Relaxed crystal structures

Tl2PtS2 (Pnma), relaxed in r2SCAN+rVV10:
{"group": "Pnma", "cell": {"a": 5.733, "b": 3.549, "c": 23.54}, "sites": [["Tl", "4c", 0.6386, 0.25, 0.2051], ["Tl", "4c", 0.8131, 0.25, 0.0501], ["Pt", "4c", 0.2406, 0.25, 0.1275], ["S", "4c", 1.0763, 0.75, 0.1799], ["S", "4c", 0.3946, 0.75, 0.073]]}

TlPtAuS2 (Pnma), relaxed in r2SCAN+rVV10:
{"group": "Pnma", "cell": {"a": 11.202, "b": 3.514, "c": 11.587}, "sites": [["Tl", "4c", 0.378, 0.25, 0.1552], ["Au", "4c", 0.8811, 0.75, 0.1193], ["Pt", "4c", 0.1303, 0.25, 0.2522], ["S", "4c", 0.6739, 0.75, 0.1196], ["S", "4c", 0.0885, 0.75, 0.1232]]}

LuIrS3 (Pnma), relaxed in r2SCAN+rVV10:
{"group": "Pnma", "cell": {"a": 7.94, "b": 3.693, "c": 12.002}, "sites": [["Lu", "4c", 0.0775, 0.25, 0.1734], ["Ir", "4c", 0.3192, 0.25, 0.9591], ["S", "4c", 0.1851, 0.25, 0.7808], ["S", "4c", 0.3559, 0.25, 0.5082], ["S", "4c", 0.5179, 0.25, 0.1032]]}

BiIrSe2S (Pnma), relaxed in r2SCAN+rVV10:
{"group": "Pnma", "cell": {"a": 8.921, "b": 3.805, "c": 12.876}, "sites": [["Bi", "4c", 0.0094, 0.25, 0.1778], ["Ir", "4c", 0.3397, 0.25, 0.9542], ["Se", "4c", 0.209, 0.25, 0.7855], ["Se", "4c", 0.3262, 0.25, 0.5084], ["S", "4c", 0.5089, 0.25, 0.0964]]}
